Relaxed structures from a DFT study of aniline adsorbed on Ge(100)-(2×1), with one Cl on each dimer atom

They can include metastable forms and reference structures, such as a clean host or a free molecule. Learned potentials proposed many of the starting structures, and made any amorphous part.

A slab (C6Cl8Ge56H23N), relaxed in r2SCAN+rVV10 with the first 32 atoms held:
94
Lattice="11.3135 0 0 0 11.3135 0 0 0 32" pbc="T T F"
H 3.676 0.848 5.005
H 9.331 0.846 5
H 4.809 1.98 5.005
H 10.467 1.982 5
H 0.846 3.675 5
H 6.505 3.676 5.005
H 1.982 4.811 5
H 7.637 4.809 5.005
H 3.675 6.503 5
H 9.333 6.505 5.005
H 4.811 7.639 5
H 10.465 7.637 5.005
H 0.848 9.333 5.005
H 6.503 9.331 5
H 1.98 10.465 5.005
H 7.639 10.467 5
Ge 2.828 0 5.937
Ge 8.485 0 5.937
Ge 0 2.828 5.937
Ge 5.657 2.828 5.937
Ge 2.828 5.657 5.937
Ge 8.485 5.657 5.937
Ge 0 8.485 5.937
Ge 5.657 8.485 5.937
Ge 1.414 1.414 7.351
Ge 7.071 1.414 7.351
Ge 4.243 4.243 7.351
Ge 9.899 4.243 7.351
Ge 1.414 7.071 7.351
Ge 7.071 7.071 7.351
Ge 4.243 9.899 7.351
Ge 9.899 9.899 7.351
Ge 2.804 2.845 8.749
Ge 5.639 5.677 8.75
Ge 11.293 0.023 8.759
Ge 8.51 2.805 8.764
Ge 0.018 5.634 8.763
Ge 2.846 8.469 8.761
Ge 8.471 8.502 8.753
Ge 5.681 11.292 8.76
Ge 4.231 1.412 10.082
Ge 7.073 4.249 10.085
Ge 9.898 7.073 10.098
Ge 1.41 9.906 10.099
Ge 1.399 4.216 10.243
Ge 4.248 7.069 10.234
Ge 7.099 9.908 10.24
Ge 9.907 1.412 10.259
Ge 5.631 2.848 11.437
Ge 2.816 0.016 11.478
Ge 8.471 5.667 11.472
Ge 11.299 8.503 11.476
Ge 8.504 -0.001 11.725
Ge 11.305 2.817 11.741
Ge 2.826 5.635 11.66
Ge 5.685 8.486 11.669
Ge 6.983 1.5 12.953
Ge 4.312 4.201 12.997
Ge 9.808 4.318 13.018
Ge 7.126 7.017 13.02
Ge 1.363 7.116 12.95
Ge 4.196 9.942 12.961
Ge 1.465 1.331 13.072
Ge 9.986 9.85 13.077
Ge 5.133 0.517 14.19
Ge 3.368 2.313 14.25
Ge 6.231 5.091 14.226
Ge 10.825 6.174 14.226
Ge 2.37 8.938 14.208
Ge 9.026 7.941 14.27
Ge 0.607 10.71 14.335
Ge 8.066 3.18 14.361
Cl 9.725 1.631 14.98
Cl 5.771 0.037 16.234
Cl 0.143 5.621 16.214
Cl 5.514 5.668 16.23
Cl 3.009 8.355 16.184
Cl 2.962 2.781 16.323
Cl 8.507 8.375 16.331
N 7.479 2.97 16.422
H 7.18 1.992 16.471
H 6.647 3.558 16.527
Cl 0.407 10.897 16.483
H 8.034 5.387 17.38
C 8.413 3.271 17.482
H 8.981 1.217 17.765
C 8.588 4.593 17.869
C 9.121 2.241 18.089
C 9.48 4.884 18.891
C 10.02 2.548 19.101
H 9.623 5.915 19.191
C 10.2 3.867 19.504
H 10.581 1.751 19.572
H 10.904 4.1 20.292

A slab (C6Cl8Ge56H23N), relaxed in r2SCAN+rVV10 with the first 32 atoms held:
94
Lattice="11.3135 0 0 0 11.3135 0 0 0 32" pbc="T T F"
H 3.676 0.848 5.005
H 9.331 0.846 5
H 4.809 1.98 5.005
H 10.467 1.982 5
H 0.846 3.675 5
H 6.505 3.676 5.005
H 1.982 4.811 5
H 7.637 4.809 5.005
H 3.675 6.503 5
H 9.333 6.505 5.005
H 4.811 7.639 5
H 10.465 7.637 5.005
H 0.848 9.333 5.005
H 6.503 9.331 5
H 1.98 10.465 5.005
H 7.639 10.467 5
Ge 2.828 0 5.937
Ge 8.485 0 5.937
Ge 0 2.828 5.937
Ge 5.657 2.828 5.937
Ge 2.828 5.657 5.937
Ge 8.485 5.657 5.937
Ge 0 8.485 5.937
Ge 5.657 8.485 5.937
Ge 1.414 1.414 7.351
Ge 7.071 1.414 7.351
Ge 4.243 4.243 7.351
Ge 9.899 4.243 7.351
Ge 1.414 7.071 7.351
Ge 7.071 7.071 7.351
Ge 4.243 9.899 7.351
Ge 9.899 9.899 7.351
Ge 11.294 0.019 8.758
Ge 2.81 2.847 8.758
Ge 8.505 2.808 8.756
Ge 0.021 5.636 8.756
Ge 5.638 5.675 8.759
Ge 2.848 8.466 8.755
Ge 8.466 8.504 8.758
Ge 5.676 11.295 8.757
Ge 4.244 1.414 10.096
Ge 7.071 4.238 10.093
Ge 9.903 7.07 10.092
Ge 1.418 9.9 10.092
Ge 9.9 1.417 10.242
Ge 1.414 4.242 10.243
Ge 4.24 7.071 10.241
Ge 7.071 9.902 10.241
Ge 2.829 0 11.47
Ge 5.66 2.824 11.473
Ge 8.489 5.652 11.46
Ge 0.006 8.483 11.465
Ge 8.486 0.005 11.695
Ge 0.002 2.828 11.7
Ge 2.827 5.656 11.697
Ge 5.653 8.488 11.69
Ge 1.479 1.351 13.014
Ge 7.009 1.473 13.022
Ge 4.302 4.177 13.008
Ge 9.839 4.307 13.013
Ge 7.135 7.009 12.987
Ge 1.353 7.134 13.016
Ge 9.966 9.839 12.996
Ge 4.182 9.965 13.011
Ge 6.178 5.144 14.245
Ge 8.996 7.975 14.243
Ge 5.139 0.514 14.282
Ge 3.356 2.302 14.267
Ge 7.957 3.361 14.261
Ge 10.777 6.194 14.259
Ge 2.311 9.008 14.267
Ge 0.522 10.787 14.261
Cl 2.827 2.84 16.285
Cl 8.456 2.878 16.305
Cl 5.677 5.71 16.263
Cl 11.266 5.695 16.303
Cl 2.848 8.494 16.286
Cl 8.447 8.501 16.254
Cl 5.641 11.269 16.298
Cl 11.3 11.306 16.282
H 7.663 5.461 18.607
H 9.015 6.445 18.681
N 8.089 6.267 19.038
H 5.441 6.25 19.147
C 5.88 7.24 19.212
C 7.275 7.376 19.167
C 5.07 8.355 19.348
C 7.826 8.658 19.302
H 8.905 8.775 19.296
H 3.994 8.227 19.377
C 7.005 9.767 19.439
C 5.62 9.629 19.454
H 7.453 10.749 19.533
H 4.982 10.497 19.56

A slab (C6Cl8Ge56H23N), relaxed in r2SCAN+rVV10 with the first 32 atoms held:
94
Lattice="11.3135 0 0 0 11.3135 0 0 0 32" pbc="T T F"
H 3.676 0.848 5.005
H 9.331 0.846 5
H 4.809 1.98 5.005
H 10.467 1.982 5
H 0.846 3.675 5
H 6.505 3.676 5.005
H 1.982 4.811 5
H 7.637 4.809 5.005
H 3.675 6.503 5
H 9.333 6.505 5.005
H 4.811 7.639 5
H 10.465 7.637 5.005
H 0.848 9.333 5.005
H 6.503 9.331 5
H 1.98 10.465 5.005
H 7.639 10.467 5
Ge 2.828 0 5.937
Ge 8.485 0 5.937
Ge 0 2.828 5.937
Ge 5.657 2.828 5.937
Ge 2.828 5.657 5.937
Ge 8.485 5.657 5.937
Ge 0 8.485 5.937
Ge 5.657 8.485 5.937
Ge 1.414 1.414 7.351
Ge 7.071 1.414 7.351
Ge 4.243 4.243 7.351
Ge 9.899 4.243 7.351
Ge 1.414 7.071 7.351
Ge 7.071 7.071 7.351
Ge 4.243 9.899 7.351
Ge 9.899 9.899 7.351
Ge 8.502 2.808 8.749
Ge 0.025 5.64 8.749
Ge 11.296 0.016 8.761
Ge 2.811 2.851 8.762
Ge 5.632 5.68 8.764
Ge 2.849 8.461 8.759
Ge 8.461 8.507 8.759
Ge 5.671 11.296 8.753
Ge 4.243 1.412 10.098
Ge 7.068 4.235 10.085
Ge 9.91 7.074 10.08
Ge 1.417 9.891 10.099
Ge 9.892 1.415 10.234
Ge 1.429 4.268 10.242
Ge 7.042 9.889 10.24
Ge 4.235 7.073 10.26
Ge 8.511 5.637 11.433
Ge 5.67 2.817 11.473
Ge 0.01 8.469 11.479
Ge 2.842 11.293 11.474
Ge 0.002 2.849 11.658
Ge 2.836 5.668 11.74
Ge 5.637 8.485 11.726
Ge 8.455 11.311 11.67
Ge 1.462 1.366 12.946
Ge 7.013 1.466 13.022
Ge 4.33 4.165 13.018
Ge 9.83 4.284 12.992
Ge 7.159 6.982 12.951
Ge 9.942 9.854 12.964
Ge 1.362 7.153 13.071
Ge 4.154 9.949 13.078
Ge 3.309 2.311 14.224
Ge 7.914 3.393 14.223
Ge 10.773 6.17 14.249
Ge 9.006 7.963 14.193
Ge 0.456 10.859 14.207
Ge 5.111 0.545 14.272
Ge 2.219 9.087 14.334
Ge 6.076 5.298 14.356
Cl 4.426 6.872 14.965
Cl 11.131 0.125 16.185
Cl 8.653 2.823 16.221
Cl 2.648 2.875 16.199
Cl 8.359 8.428 16.236
Cl 5.63 0.106 16.332
Cl 11.184 5.704 16.322
N 6.627 5.49 16.424
H 7.478 4.932 16.531
H 6.886 6.478 16.496
Cl 2.416 8.899 16.483
H 6.164 3.034 17.333
C 5.686 5.129 17.461
C 5.567 3.793 17.824
H 5.018 7.149 17.769
C 4.921 6.114 18.072
C 4.675 3.445 18.828
H 4.575 2.404 19.108
C 4.023 5.749 19.065
C 3.9 4.418 19.446
H 3.42 6.512 19.541
H 3.196 4.14 20.22

A slab (C6Cl8Ge56H23N), relaxed in r2SCAN+rVV10 with the first 32 atoms held:
94
Lattice="11.3135 0 0 0 11.3135 0 0 0 32" pbc="T T F"
H 3.676 0.848 5.005
H 9.331 0.846 5
H 4.809 1.98 5.005
H 10.467 1.982 5
H 0.846 3.675 5
H 6.505 3.676 5.005
H 1.982 4.811 5
H 7.637 4.809 5.005
H 3.675 6.503 5
H 9.333 6.505 5.005
H 4.811 7.639 5
H 10.465 7.637 5.005
H 0.848 9.333 5.005
H 6.503 9.331 5
H 1.98 10.465 5.005
H 7.639 10.467 5
Ge 2.828 0 5.937
Ge 8.485 0 5.937
Ge 0 2.828 5.937
Ge 5.657 2.828 5.937
Ge 2.828 5.657 5.937
Ge 8.485 5.657 5.937
Ge 0 8.485 5.937
Ge 5.657 8.485 5.937
Ge 1.414 1.414 7.351
Ge 7.071 1.414 7.351
Ge 4.243 4.243 7.351
Ge 9.899 4.243 7.351
Ge 1.414 7.071 7.351
Ge 7.071 7.071 7.351
Ge 4.243 9.899 7.351
Ge 9.899 9.899 7.351
Ge 11.294 0.019 8.756
Ge 2.808 2.849 8.756
Ge 8.504 2.81 8.758
Ge 0.019 5.637 8.759
Ge 5.637 5.677 8.756
Ge 2.848 8.466 8.758
Ge 8.466 8.503 8.757
Ge 5.675 11.294 8.758
Ge 4.238 1.415 10.092
Ge 7.07 4.247 10.093
Ge 9.898 7.07 10.096
Ge 1.411 9.899 10.093
Ge 9.902 1.414 10.241
Ge 1.415 4.242 10.244
Ge 4.242 7.068 10.243
Ge 7.071 9.896 10.241
Ge 2.822 0.001 11.466
Ge 5.652 2.833 11.46
Ge 8.483 5.66 11.473
Ge 0 8.484 11.469
Ge 0.002 2.828 11.698
Ge 2.827 5.656 11.701
Ge 5.657 8.48 11.695
Ge 8.489 11.31 11.689
Ge 1.475 1.351 13.018
Ge 7.008 1.476 12.985
Ge 4.304 4.177 13.015
Ge 9.839 4.307 13.01
Ge 7.133 7.011 13.021
Ge 1.349 7.134 13.014
Ge 9.961 9.833 13.008
Ge 4.176 9.958 12.997
Ge 5.148 0.508 14.242
Ge 7.965 3.338 14.247
Ge 3.366 2.289 14.262
Ge 6.186 5.124 14.262
Ge 10.785 6.183 14.267
Ge 9.004 7.972 14.279
Ge 2.306 9.011 14.262
Ge 0.516 10.789 14.268
Cl 5.713 11.286 16.247
Cl 2.877 2.786 16.306
Cl 8.464 2.759 16.262
Cl 5.688 5.615 16.304
Cl 11.311 5.648 16.286
Cl 2.841 8.493 16.283
Cl 8.506 8.534 16.295
Cl 11.284 11.293 16.288
H 5.143 1.914 18.719
H 6.44 2.97 18.678
N 6.058 2.13 19.083
C 6.931 1.062 19.179
C 8.316 1.273 19.227
H 8.7 2.287 19.187
C 9.186 0.2 19.334
H 5.38 10.886 19.27
C 6.45 11.062 19.278
H 10.254 0.387 19.366
C 7.332 9.997 19.385
C 8.707 10.209 19.405
H 6.938 8.989 19.451
H 9.393 9.376 19.485
